Relaxed point defects in NaK7Sn8O12 (R32)

Each is one defect in a periodic cell, named by the atoms that it adds and removes. Nearby atoms may have rearranged, and its site needn't be the most stable one. Unless it was free, the lattice is the bulk crystal's, which may come from another functional.

O in place of one K atom (K13Na2O25Sn16, charge -3), loosely relaxed in r2SCAN:
56
Lattice="5.9634 -3.443 9.467 -5.9634 -3.443 9.467 0 -6.886 -9.467" pbc="T T T"
Sn 0.114 -6.864 -5.819
O -1.304 -5.78 -4.819
K -2.771 -8.635 -4.638
Sn -2.945 -8.553 -1.201
Sn 2.911 -8.58 -1.07
Sn -0.025 -3.346 -1.058
K -0.131 -10.168 -0.108
O -3.316 -10.281 -0.033
Na -5.761 -9.98 0.025
O 4.604 -8.034 -0.016
K -3.042 -5.349 -0.023
O 2.592 -10.269 0.053
O -1.495 -7.805 0.112
O 1.651 -7.471 0.096
O -0.311 -4.952 0.183
O -4.472 -7.656 0.339
Sn -0.019 -6.791 1.073
K -2.931 -8.562 2.298
K 2.987 -8.628 2.362
K -0.003 -3.394 2.421
Sn 3.074 -5.229 3.557
Sn 0.009 -10.215 3.71
Sn -2.936 -5.153 3.695
O 1.517 -4.346 4.383
O -4.102 -9.657 4.53
O -0.031 -1.773 4.597
O 1.747 -9.767 4.662
O 2.745 -6.928 4.702
Na 0.231 -6.475 4.676
O -0.361 -11.912 4.834
O -1.098 -8.85 4.771
O -3.322 -6.799 4.845
K 5.935 -6.83 4.792
O -1.315 -4.558 4.773
O 4.526 -4.388 4.816
K 2.849 -1.898 4.756
Sn 3.06 -8.656 5.782
Sn -2.881 -8.572 5.772
Sn 0.019 -3.385 5.931
K 2.938 -5.104 7.015
K -2.94 -5.072 7.096
O -1.608 -2.783 7.099
K 0.076 -10.316 7.178
Sn 0.046 -6.819 8.38
O -4.249 -6.244 9.336
K -2.95 -8.581 9.387
O -0.161 -8.597 9.394
O 1.767 -6.276 9.382
O 4.785 -5.405 9.411
O -1.283 -5.799 9.573
Sn -3.007 -5.107 10.492
Sn 3.064 -5.105 10.489
Sn -0.113 -10.297 10.625
K 0.033 -6.812 11.822
O 1.559 -7.445 14.067
Sn 0.032 -6.796 15.286

O in place of one K atom (K13Na2O25Sn16, charge -2, atomic moments summing to 0.7 μB), loosely relaxed in r2SCAN:
56
Lattice="5.9634 -3.443 9.467 -5.9634 -3.443 9.467 0 -6.886 -9.467" pbc="T T T"
Sn 0.102 -6.852 -5.847
K -2.805 -8.615 -4.665
Sn -2.921 -8.575 -1.103
Sn 2.904 -8.566 -1.057
Sn -0.007 -3.368 -1.059
K -0.09 -10.183 -0.088
O -3.314 -10.297 -0.014
O 2.623 -10.275 0.038
Na -5.799 -10.054 -0.006
K -3.006 -5.296 -0.023
O 1.665 -7.477 0.145
O -1.492 -7.822 0.17
O -4.439 -7.654 0.177
O -0.29 -4.969 0.194
Sn -0.003 -6.788 1.109
K -2.96 -8.539 2.332
K 2.985 -8.63 2.367
K 0.033 -3.402 2.39
Sn 3.041 -5.214 3.63
Sn 0.004 -10.212 3.701
Sn -2.958 -5.157 3.674
O -4.135 -9.647 4.527
O 1.503 -4.316 4.546
O -0.042 -1.783 4.543
O 4.641 -9.215 4.607
O 1.726 -9.75 4.683
O 2.736 -6.916 4.74
Na 0.184 -6.55 4.714
O -0.346 -11.921 4.818
O -1.126 -8.876 4.772
O -3.316 -6.799 4.833
K 5.941 -6.838 4.789
O -1.334 -4.561 4.753
O 4.521 -4.4 4.831
K 2.873 -1.841 4.756
Sn 3.069 -8.663 5.782
Sn -2.908 -8.571 5.773
Sn -0.011 -3.383 5.836
K 0.066 -10.297 7.126
K -2.938 -5.061 7.096
K 2.961 -5.102 7.061
O -1.573 -2.705 7.094
Sn 0.048 -6.813 8.373
O -1.344 -11.468 9.423
K -2.954 -8.578 9.393
O -0.16 -8.603 9.367
O 1.754 -6.262 9.387
O -4.249 -6.239 9.353
O 4.782 -5.441 9.409
O -1.285 -5.799 9.561
Sn -2.993 -5.126 10.511
Sn 3.071 -5.109 10.493
Sn -0.076 -10.304 10.55
K 0.037 -6.798 11.821
O 1.556 -7.452 14.066
Sn 0.032 -6.798 15.278

O in place of one Na atom (K14NaO25Sn16, charge +1), loosely relaxed in r2SCAN:
56
Lattice="5.9634 -3.443 9.467 -5.9634 -3.443 9.467 0 -6.886 -9.467" pbc="T T T"
Sn -0.031 -6.9 -5.895
K -0.066 -3.566 -4.684
K -2.957 -8.555 -4.625
K 2.764 -8.603 -4.635
K -0.082 -6.848 -2.563
Sn -2.922 -8.662 -1.022
Sn 0.061 -3.407 -1.041
O 1.671 -7.916 -0.942
Sn 3.378 -8.895 -0.806
O 0.132 -5.278 -0.173
O -1.314 -7.837 -0.026
O -4.257 -7.633 0.116
K -2.816 -5.273 0.086
O -1.55 -2.836 0.064
O 1.561 -2.725 0.126
O 2.871 -10.359 0.359
Sn 0.419 -7.095 0.664
K -2.915 -8.599 2.347
K 0.034 -3.519 2.349
K 3.014 -8.677 2.561
Sn -0.031 -10.19 3.671
Sn 2.863 -5.26 3.659
Sn -3.247 -4.981 3.938
O -0.372 -11.966 4.711
O -4.37 -9.615 4.651
O 4.499 -9.35 4.714
O -1.269 -8.955 4.724
O -3.346 -6.838 4.663
O 4.57 -4.664 4.715
O 1.53 -4.2 4.741
O -0.172 -1.773 4.665
O 1.568 -9.741 4.835
O 2.538 -6.945 4.764
O -1.417 -4.642 4.754
Na -0.05 -6.799 4.881
O -4.46 -4.008 5.521
Sn -3.005 -8.532 5.751
Sn -0.06 -3.486 5.798
Sn 2.937 -8.636 5.857
O 4.267 -2.835 7.08
K 0.068 -10.227 7.167
K 2.946 -5.306 7.184
K -2.918 -5.231 7.328
Sn 0.066 -6.906 8.482
O -1.417 -10.98 9.377
K -2.848 -8.567 9.408
K 0.021 -3.559 9.466
O -2.794 -3.491 9.5
O 0.111 -8.612 9.591
O -1.469 -6.102 9.56
O 1.499 -5.98 9.594
Sn 0.131 -10.373 10.616
Sn -2.975 -5.166 10.626
Sn 3.076 -5.331 10.71
K -0.083 -6.856 11.77
Sn -0.336 -6.774 15.151

O in place of one Na atom (K14NaO25Sn16, charge -1), loosely relaxed in r2SCAN:
56
Lattice="5.9634 -3.443 9.467 -5.9634 -3.443 9.467 0 -6.886 -9.467" pbc="T T T"
Sn -0.039 -6.895 -5.798
O 1.492 -6.113 -4.652
K 2.885 -8.531 -4.639
K -0.041 -6.851 -2.318
Sn -0.003 -3.442 -1.055
Sn -3.097 -8.659 -1.003
Sn 3.06 -8.635 -0.993
O 1.427 -7.748 -0.153
O -1.542 -7.678 -0.126
K -0.026 -10.325 0.01
K -2.937 -5.158 0.015
K 2.92 -5.177 0.01
O 1.571 -2.712 0.015
O 2.805 -10.303 0.128
O -1.523 -2.701 0.073
O -2.845 -10.279 0.189
O 4.326 -7.594 0.212
O -0.025 -5.175 0.208
Sn -0.028 -6.98 1.072
K -0.016 -3.394 2.298
K -3.083 -8.591 2.373
K 2.937 -8.613 2.396
Sn -2.901 -5.22 3.644
Sn 2.803 -5.121 3.649
Sn -0.057 -10.423 3.811
O -1.459 -9.174 4.586
O -1.125 -4.773 4.57
O -4.169 -3.894 4.647
O 4.421 -9.413 4.742
Na 0.003 -7.081 4.695
O 2.772 -6.868 4.718
O -0.157 -1.789 4.721
K 3.031 -11.882 4.81
O -3.296 -6.812 4.85
O 1.412 -9.51 4.87
K 5.859 -6.929 4.86
O 1.783 -4.068 5.058
O -0.272 -11.973 5.254
Sn -2.988 -8.568 5.836
Sn -0.035 -3.545 5.815
Sn 2.928 -8.552 5.858
K -3.19 -5.108 7.206
K 3.137 -5.124 7.232
K -0.026 -10.283 7.308
Sn -0.019 -6.87 8.363
O 1.527 -6.044 9.417
O 1.501 -11.06 9.538
O -0.057 -8.575 9.507
O -1.449 -5.948 9.478
Sn -0.015 -10.298 10.641
Sn -3.001 -5.186 10.587
Sn 3.008 -5.177 10.573
K 0.09 -6.849 11.624
O -1.313 -7.831 13.695
Sn 0.008 -7.038 14.958
O -0.071 -8.182 16.502

O in place of one Na atom (K14NaO25Sn16, charge -3), relaxed in r2SCAN:
56
Lattice="5.9634 -3.443 9.467 -5.9634 -3.443 9.467 0 -6.886 -9.467" pbc="T T T"
Sn -0.063 -6.924 -5.717
O -0.505 -8.604 -4.593
O 1.551 -6.305 -4.587
K -0.075 -6.858 -2.229
Sn 3.013 -8.595 -1.052
Sn -0.026 -3.475 -1.145
Sn -3.067 -8.624 -1.035
O 1.484 -7.68 -0.052
O 2.814 -10.296 0.049
O -1.485 -7.849 0.025
K -2.903 -5.169 0.039
K 2.862 -5.183 0.04
O 1.562 -2.795 -0.006
O 4.415 -7.633 0.054
O -4.401 -7.785 0.246
O -0.125 -5.213 0.417
Sn -0.011 -7.016 1.233
K 3.009 -8.568 2.328
K -0.03 -3.373 2.306
K -3.055 -8.675 2.4
Sn -0.053 -10.121 3.526
Sn -2.957 -5.15 3.71
Sn 2.945 -5.1 3.71
O -0.025 -11.843 4.514
O 1.493 -9.285 4.606
O 4.486 -9.156 4.644
O -3.361 -6.949 4.598
O 1.571 -3.859 4.561
K -2.766 -12.018 4.754
K 2.737 -11.901 4.78
O -1.395 -9.145 4.769
Na 0.078 -7.034 4.768
K 5.882 -6.749 4.797
O -1.258 -4.811 4.833
O -4.295 -4.064 4.807
O 2.637 -6.666 5.023
Sn -3.034 -8.544 5.826
Sn 2.933 -8.526 5.835
Sn -0.003 -3.495 5.8
K -0.023 -10.386 7.016
O -5.927 -5.29 6.998
K -3.144 -5.228 7.12
K 3.168 -5.068 7.201
Sn -0.018 -6.825 8.446
O 0.139 -8.694 9.232
O -2.82 -3.562 9.289
O 4.404 -6.123 9.446
K -0.007 -3.436 9.45
O 1.479 -6.042 9.601
O -1.477 -6.19 9.728
Sn -0.001 -10.259 10.543
Sn -3.066 -5.161 10.532
Sn 3.055 -5.144 10.568
K 0.047 -6.799 11.976
O -1.446 -7.667 14.142
Sn 0.029 -6.922 15.478

O in place of one Na atom (K14NaO25Sn16, charge -2, atomic moments summing to 0.7 μB), relaxed in r2SCAN:
56
Lattice="5.9634 -3.443 9.467 -5.9634 -3.443 9.467 0 -6.886 -9.467" pbc="T T T"
Sn -0.059 -6.919 -5.758
O -0.459 -8.612 -4.635
O 1.568 -6.304 -4.64
O 0.009 -1.904 -2.425
K -0.067 -6.867 -2.303
Sn 3.038 -8.595 -1.062
Sn -3.062 -8.636 -1.04
Sn -0.011 -3.372 -1.007
O 1.473 -7.687 -0.099
K 0.008 -10.302 -0.016
O 2.839 -10.285 0.047
O -1.485 -7.809 -0.003
K -2.963 -5.168 0.027
K 2.937 -5.165 0.028
O 4.407 -7.606 0.058
O -0.12 -5.171 0.14
O 1.551 -2.769 0.121
O -4.403 -7.765 0.204
Sn 0 -6.939 1.114
K 3.006 -8.566 2.333
K -3.039 -8.654 2.386
K -0.056 -3.427 2.359
Sn -0.052 -10.192 3.615
Sn -2.966 -5.157 3.706
Sn 2.927 -5.119 3.686
O 1.528 -9.375 4.629
O -3.341 -6.949 4.601
O 1.572 -3.899 4.586
O -0.036 -11.914 4.653
O 4.514 -9.165 4.67
K -2.835 -12.035 4.759
K 2.791 -11.929 4.781
O -1.366 -9.138 4.807
Na 0.048 -6.999 4.803
K 5.893 -6.761 4.772
O -1.268 -4.791 4.816
O -4.312 -4.082 4.808
O 2.61 -6.698 4.976
Sn -3.044 -8.553 5.818
Sn 2.941 -8.531 5.827
Sn -0.009 -3.492 5.802
K 0.001 -10.372 7.09
K -3.134 -5.206 7.137
K 3.129 -5.075 7.187
Sn -0.021 -6.825 8.445
O 0.133 -8.66 9.314
O -2.803 -3.548 9.329
O 4.361 -6.15 9.498
O 1.452 -5.99 9.591
O -1.495 -6.181 9.703
Sn 0.005 -10.282 10.568
Sn -3.017 -5.132 10.587
Sn 3.017 -5.114 10.588
K 0.042 -6.821 11.934
O -1.442 -7.707 14.106
Sn 0.001 -6.911 15.394

O in place of one Sn atom (K14Na2O25Sn15, charge -2), loosely relaxed in r2SCAN:
56
Lattice="5.9634 -3.443 9.467 -5.9634 -3.443 9.467 0 -6.886 -9.467" pbc="T T T"
Sn -0.087 -6.945 -5.819
O 1.425 -6.217 -4.652
K -0.049 -6.959 -2.392
Sn 0.005 -3.454 -1.127
Sn 2.877 -8.696 -0.98
Sn -2.979 -8.59 -0.994
O -0.402 -5.176 -0.023
O 1.716 -7.412 0.136
O 1.524 -2.915 0.139
O -1.299 -8.194 0.166
O -4.241 -7.643 0.314
O 2.657 -10.224 0.382
K 0.009 -10.599 0.985
Sn -0.021 -6.866 1.102
K 0.005 -3.465 2.401
K -2.955 -8.627 2.551
K 2.747 -8.53 2.601
Sn 2.979 -4.99 3.65
Sn -2.858 -5.171 3.674
K -2.561 -11.696 4.529
K 2.597 -11.634 4.561
O 4.451 -9.261 4.568
K 5.862 -6.943 4.62
Na 0.08 -7.525 4.742
O -3.45 -6.808 4.713
O -1.127 -4.806 4.711
O 1.771 -3.736 4.717
O -0.498 -1.766 4.727
O -1.612 -9.103 4.849
O 2.772 -6.638 4.814
O -4.128 -3.987 4.763
O -0.009 -11.991 4.893
O 1.554 -9.196 5.073
Sn 0.024 -3.456 5.773
Sn -3.158 -8.494 5.878
Sn 3.101 -8.387 5.916
K -0.119 -10.2 6.777
K -2.875 -5.16 7.03
K 2.957 -5.013 7.05
Sn 0.007 -6.833 8.334
O -1.2 -11.615 9.158
O 4.655 -5.535 9.187
O -3.471 -3.561 9.187
O -0.072 -8.685 9.277
O 1.604 -6.132 9.44
K 2.85 -8.62 9.486
K -2.886 -8.541 9.459
O -1.452 -5.943 9.492
Sn -0.09 -10.438 10.412
Sn 3.126 -5.209 10.52
Sn -3.087 -5.129 10.471
K 0.147 -7.165 11.728
O 0.01 -4.91 12.893
O -1.209 -7.906 14.012
Sn 0.128 -6.97 15.236
Na 0.025 -6.87 18.734

O in place of one Sn atom (K14Na2O25Sn15, charge -4), loosely relaxed in r2SCAN:
56
Lattice="5.9634 -3.443 9.467 -5.9634 -3.443 9.467 0 -6.886 -9.467" pbc="T T T"
Sn -0.048 -6.866 -5.842
O -1.351 -5.904 -4.598
K 0.12 -6.911 -2.431
Sn -0.085 -3.466 -1.169
Sn 3.104 -8.617 -1.102
Sn -3.013 -8.503 -1.024
O 1.782 -7.361 -0.17
O -3.284 -10.275 -0.051
O -1.239 -7.881 -0.148
K -2.887 -5.087 0.177
O -0.089 -5.083 0.191
O -4.156 -7.427 0.266
Sn 0.177 -6.938 1.034
O -1.337 -11.071 2.053
K 0.161 -3.332 2.284
K -2.757 -8.738 2.412
K 0.458 -9.995 3.374
Sn -2.779 -5.221 3.717
Sn 3.029 -5.126 3.704
K -2.5 -11.764 4.513
K 5.879 -6.941 4.635
O -0.35 -1.798 4.595
O -4.363 -9.641 4.659
O -0.985 -4.88 4.699
O -3.985 -3.911 4.701
K 2.855 -11.668 4.825
O -1.403 -8.875 4.798
O 1.872 -3.812 4.781
O -3.454 -6.72 4.912
O 0.088 -12.1 4.97
Na 0.319 -7.269 5.027
O 2.799 -6.655 5.033
O 1.62 -9.261 5.432
Sn 0.101 -3.459 5.717
Sn -3.032 -8.5 5.837
Sn 3.214 -8.402 6.104
K -0.135 -10.313 6.931
K -2.931 -5.104 7.126
K 3.081 -4.99 7.109
Sn 0.051 -6.96 8.411
O -4.504 -5.991 9.115
O -1.518 -5.983 9.242
O -1.05 -11.744 9.285
Na -5.652 -3.809 9.337
K -0.135 -3.534 9.311
O 2.562 -3.438 9.346
O -0.273 -8.707 9.448
O 4.566 -5.705 9.43
K -3.033 -8.335 9.491
O 1.557 -6.209 9.633
Sn -0.031 -10.463 10.52
Sn 2.99 -5.025 10.54
Sn -2.897 -5.096 10.607
K 0.015 -6.6 11.91
O -1.169 -7.915 14.001
Sn 0.233 -6.982 15.265

O in place of one Sn atom (K14Na2O25Sn15, charge -1, atomic moments summing to 0.7 μB), loosely relaxed in r2SCAN:
56
Lattice="5.9634 -3.443 9.467 -5.9634 -3.443 9.467 0 -6.886 -9.467" pbc="T T T"
Sn -0.087 -6.953 -5.808
O 1.417 -6.216 -4.646
K -0.052 -6.991 -2.376
Sn -0.005 -3.472 -1.129
Sn 2.882 -8.696 -0.98
Sn -2.97 -8.595 -0.972
O -0.409 -5.185 -0.044
O 1.718 -7.415 0.132
O 1.525 -2.92 0.098
O -1.291 -8.197 0.18
O -4.238 -7.642 0.322
O 2.668 -10.227 0.373
K 0.013 -10.592 0.958
Sn -0.015 -6.859 1.099
K 0.008 -3.471 2.384
K -2.937 -8.629 2.548
K 2.748 -8.534 2.585
Sn 2.978 -4.986 3.648
Sn -2.858 -5.156 3.674
K -2.593 -11.7 4.556
K 2.602 -11.633 4.578
O 4.449 -9.271 4.568
K 5.854 -6.932 4.585
O -3.457 -6.794 4.706
O -1.129 -4.805 4.711
O 1.769 -3.747 4.719
O -0.494 -1.771 4.721
Na 0.075 -7.513 4.769
O 2.796 -6.637 4.805
O -4.13 -3.974 4.757
O -0.026 -11.978 4.905
O -1.616 -9.093 4.911
O 1.557 -9.197 5.106
Sn 0.024 -3.461 5.762
Sn -3.201 -8.471 5.861
Sn 3.118 -8.37 5.891
K -0.108 -10.211 6.812
K -2.871 -5.143 7.034
K 2.953 -5.006 7.053
Sn 0.021 -6.829 8.345
O -1.193 -11.616 9.142
O 4.663 -5.549 9.179
O -3.466 -3.562 9.207
O -0.07 -8.683 9.271
K 2.846 -8.625 9.49
K -2.881 -8.545 9.457
O 1.609 -6.133 9.455
O -1.448 -5.942 9.489
Sn -0.092 -10.439 10.403
Sn 3.135 -5.207 10.512
Sn -3.091 -5.148 10.46
K 0.141 -7.158 11.716
O -0.012 -4.913 12.917
O -1.214 -7.892 13.993
Sn 0.123 -6.982 15.224
Na 0.028 -6.871 18.733

O in place of one Sn atom (K14Na2O25Sn15, charge -3, atomic moments summing to 0.7 μB), loosely relaxed in r2SCAN:
56
Lattice="5.9634 -3.443 9.467 -5.9634 -3.443 9.467 0 -6.886 -9.467" pbc="T T T"
Sn -0.038 -6.861 -5.82
O -1.321 -5.869 -4.588
K 0.125 -6.906 -2.421
Sn 3.109 -8.611 -1.095
Sn -0.025 -3.454 -1.084
Sn -3.013 -8.473 -1.022
O -1.228 -7.939 -0.124
O 1.778 -7.379 -0.136
O 1.493 -2.605 -0.028
K -2.927 -5.095 0.158
O -0.142 -5.099 0.18
O -4.134 -7.483 0.353
Sn 0.163 -6.945 1.047
K 0.114 -3.372 2.349
K -2.788 -8.722 2.449
K 0.414 -10.023 3.384
Sn -2.786 -5.176 3.699
Sn 3.043 -5.074 3.679
K -2.53 -11.784 4.548
K 5.898 -6.904 4.637
O -0.36 -1.778 4.624
O -4.344 -9.666 4.678
O -1.011 -4.861 4.72
O -4.003 -3.924 4.744
O 1.843 -3.783 4.73
K 2.856 -11.661 4.836
O -1.396 -8.895 4.802
O -3.438 -6.748 4.805
O 0.081 -12.093 4.949
O 2.764 -6.635 4.945
Na 0.307 -7.25 4.975
O 1.652 -9.261 5.418
Sn 0.1 -3.451 5.724
Sn -3.029 -8.484 5.821
Sn 3.227 -8.336 6.052
K -0.132 -10.297 6.902
K -2.957 -5.146 7.049
K 3.106 -4.976 7.069
Sn 0.109 -6.952 8.377
O -1.518 -5.991 9.171
O -1.026 -11.748 9.278
K -0.081 -3.542 9.335
O -3.293 -3.425 9.316
O 2.6 -3.45 9.334
O -0.206 -8.716 9.377
O 4.577 -5.71 9.402
Na -5.767 -3.657 9.362
K -2.963 -8.427 9.47
O 1.539 -6.189 9.667
Sn -2.878 -5.093 10.426
Sn -0.031 -10.448 10.516
Sn 3.012 -5.029 10.54
O -1.453 -4.266 11.558
K 0.046 -6.638 11.953
O -1.187 -7.898 14.057
Sn 0.223 -6.949 15.296

K in place of one O atom (K15Na2O23Sn16, charge +1), loosely relaxed in r2SCAN:
56
Lattice="5.9634 -3.443 9.467 -5.9634 -3.443 9.467 0 -6.886 -9.467" pbc="T T T"
Sn 0.08 -6.868 -5.666
O -0.179 -8.551 -4.548
K 0.06 -6.791 -2.285
Sn -2.731 -8.814 -1.003
Sn 2.973 -8.675 -0.976
Sn -0.075 -3.326 -1.015
O -4.337 -7.885 -0.083
K -2.955 -5.39 -0.114
O 1.683 -7.458 0.029
O 4.657 -8.208 0.128
O -1.312 -7.821 0.076
O -0.088 -5.005 0.166
O -1.246 -2.106 0.201
O 2.68 -10.333 0.266
Na 4.673 -10.196 1.221
Sn 0.095 -6.796 1.162
K -2.878 -8.578 2.433
K 0.127 -3.319 2.418
K 2.795 -8.402 2.481
Sn -2.835 -5.215 3.533
Sn 0.054 -10.307 3.594
Sn 2.913 -5.201 3.64
O -4.292 -4.198 4.548
O -1.224 -4.556 4.628
K -2.902 -12 4.711
O 1.69 -9.732 4.665
O 4.614 -9.132 4.66
K -5.797 -6.883 4.708
O -3.028 -6.898 4.686
Na -0.035 -6.909 4.735
O 1.716 -3.972 4.725
K -2.937 -1.77 4.713
O -4.285 -9.593 4.804
O -1.225 -9.206 4.758
O 2.469 -6.858 4.788
Sn -2.831 -8.574 5.838
Sn 2.972 -8.597 5.782
Sn 0.074 -3.492 5.82
K -2.832 -5.236 6.888
K 0.111 -10.451 7.009
K 3.043 -5.129 6.993
Sn -0.003 -6.998 8.226
K -5.48 -3.453 8.885
O 1.745 -6.334 9.063
O -4.297 -5.909 9.139
O -0.079 -8.778 9.279
K -2.959 -8.448 9.466
O -1.27 -5.972 9.486
K 0.075 -3.465 9.467
Sn -2.863 -4.971 10.334
Sn 0.117 -10.444 10.466
Sn 2.817 -5.395 10.491
K -0.071 -7.022 11.731
O -0.166 -5.2 14.048
O -1.344 -8.045 14.073
Sn 0.063 -6.951 15.061

K in place of one O atom (K15Na2O23Sn16, charge +3), loosely relaxed in r2SCAN:
56
Lattice="5.9634 -3.443 9.467 -5.9634 -3.443 9.467 0 -6.886 -9.467" pbc="T T T"
Sn 0.031 -6.891 -5.691
O -1.288 -5.722 -4.651
O -0.201 -8.575 -4.563
K 0.25 -6.705 -2.359
Sn -2.781 -8.072 -1.433
Sn 2.953 -8.702 -1.006
Sn -0.039 -3.298 -0.978
O -4.315 -7.846 -0.176
O -1.382 -7.725 -0.071
K -0.019 -10.294 -0.021
O 1.624 -7.507 -0.01
O 4.645 -8.149 0.073
K -2.947 -5.136 0.067
O -0.101 -4.997 0.147
O -1.249 -2.081 0.177
O 2.653 -10.299 0.273
Na 4.722 -10.169 1.099
Sn 0.067 -6.794 1.109
K -2.882 -8.543 2.392
K 2.793 -8.419 2.457
K -0.032 -3.372 2.47
Sn 0.038 -10.319 3.584
Sn -2.86 -5.221 3.601
Sn 2.902 -5.166 3.676
O 1.708 -9.785 4.638
K -2.955 -1.821 4.579
O -4.245 -9.652 4.653
O -1.201 -9.169 4.734
K -5.833 -6.874 4.717
O -3.078 -6.919 4.692
Na -0.038 -6.893 4.738
O -1.236 -4.609 4.693
O -4.29 -4.218 4.671
K -2.915 -12.03 4.83
O 2.54 -6.887 4.789
O 1.676 -3.989 4.755
Sn 2.957 -8.667 5.767
Sn -2.86 -8.617 5.77
Sn 0.037 -3.491 5.857
K -2.846 -5.316 6.935
K -0.056 -10.425 6.972
K 3.056 -5.12 7.011
Sn 0.005 -6.991 8.226
K -5.174 -3.459 8.96
O 1.705 -6.261 9.064
K -2.892 -8.706 9.344
O -0.041 -8.749 9.296
O -4.249 -5.986 9.362
O -1.301 -5.984 9.544
Sn 0.123 -10.438 10.437
Sn 2.808 -5.329 10.483
Sn -2.848 -5.617 10.739
K 0.127 -7.1 11.796
O -1.346 -8.009 14.047
O -0.175 -5.212 14.032
Sn 0.035 -6.933 15.105

K in place of one O atom (K15Na2O23Sn16, charge -1), loosely relaxed in r2SCAN:
56
Lattice="5.9634 -3.443 9.467 -5.9634 -3.443 9.467 0 -6.886 -9.467" pbc="T T T"
Sn 0.041 -6.879 -5.725
O -0.195 -8.616 -4.671
K 0.101 -6.724 -2.342
Sn -2.736 -8.328 -1.4
Sn 2.923 -8.705 -1.027
Sn -0.051 -3.316 -0.983
O -4.333 -7.852 -0.057
O 1.664 -7.436 -0.059
K -2.949 -5.328 -0.061
O 4.637 -8.186 0.018
O -1.323 -7.826 0.075
O -0.148 -5.011 0.168
O -1.262 -2.094 0.202
O 2.619 -10.312 0.266
Na 4.733 -10.208 0.991
Sn 0.089 -6.821 1.123
K -2.881 -8.612 2.261
K 0.1 -3.39 2.433
K 2.84 -8.421 2.512
Sn 0.064 -10.315 3.607
Sn -2.866 -5.243 3.61
Sn 2.979 -5.144 3.564
O -1.255 -9.091 4.607
O -0.202 -12.012 4.739
K 3.014 -12.017 4.689
O 1.633 -9.622 4.706
O 4.609 -9.205 4.717
K -5.945 -6.879 4.717
Na 0.159 -6.909 4.707
O 2.602 -6.855 4.738
O -1.228 -4.657 4.707
O 1.672 -4.064 4.714
O -4.309 -9.648 4.771
O -3.23 -6.869 4.793
Sn -2.847 -8.601 5.78
Sn 0.067 -3.501 5.826
Sn 2.987 -8.593 5.879
K 3.042 -5.18 6.948
K 0.097 -10.395 7.025
K -2.795 -5.233 7.069
Sn 0.016 -6.995 8.226
K -5.043 -3.497 9.035
O 1.756 -6.339 9.087
O -0.075 -8.767 9.294
O -4.275 -6.036 9.262
K -2.922 -8.523 9.459
O -1.239 -5.974 9.459
K -0.167 -3.445 9.451
Sn 0.094 -10.464 10.442
Sn 2.793 -5.355 10.505
Sn -2.839 -5.394 10.72
K -0.025 -7.076 11.761
O 1.661 -7.541 13.985
O -1.339 -7.974 14.148
K -2.936 -5.19 14.189
Sn 0.092 -6.919 15.147

K in place of one O atom (K15Na2O23Sn16, charge +2, atomic moments summing to 0.5 μB), loosely relaxed in r2SCAN:
56
Lattice="5.9634 -3.443 9.467 -5.9634 -3.443 9.467 0 -6.886 -9.467" pbc="T T T"
Sn 0.084 -6.889 -5.656
O -0.202 -8.541 -4.496
K 0.131 -6.754 -2.291
Sn -2.729 -8.704 -1.052
Sn 2.985 -8.674 -0.972
Sn -0.067 -3.331 -1.008
O -4.328 -7.879 -0.14
K -2.951 -5.324 -0.088
O -1.327 -7.792 0.035
O 1.67 -7.481 0.037
O 4.665 -8.199 0.142
O -0.072 -5.005 0.164
O -1.238 -2.11 0.192
O 2.699 -10.334 0.257
Sn 0.099 -6.789 1.162
Na 4.675 -10.185 1.252
K 0.067 -3.332 2.437
K -2.885 -8.563 2.473
K 2.787 -8.408 2.486
Sn -2.838 -5.211 3.537
Sn 0.057 -10.302 3.591
Sn 2.894 -5.195 3.646
O 4.612 -9.136 4.633
O -1.233 -4.549 4.637
O -4.29 -4.206 4.573
O 1.686 -9.757 4.688
K -5.8 -6.885 4.7
O -3.021 -6.903 4.678
Na -0.042 -6.914 4.736
O 1.705 -3.951 4.719
K -2.945 -1.786 4.671
K -2.9 -11.991 4.765
O -4.282 -9.595 4.803
O -1.23 -9.215 4.76
O 2.47 -6.864 4.788
Sn -2.831 -8.571 5.839
Sn 2.981 -8.609 5.771
Sn 0.069 -3.497 5.837
K -2.844 -5.259 6.857
K 0.059 -10.439 6.986
K 3.039 -5.126 6.99
Sn 0.001 -7.003 8.22
K -5.498 -3.45 8.888
O 1.729 -6.321 9.066
O -4.276 -5.923 9.193
O -0.075 -8.776 9.273
K -2.947 -8.517 9.442
O -1.28 -5.976 9.512
K 0.101 -3.456 9.466
Sn -2.857 -5.057 10.359
Sn 0.127 -10.436 10.457
Sn 2.825 -5.387 10.484
K -0.002 -7.053 11.738
O -1.349 -8.047 14.049
O -0.178 -5.211 14.009
Sn 0.045 -6.949 15.045
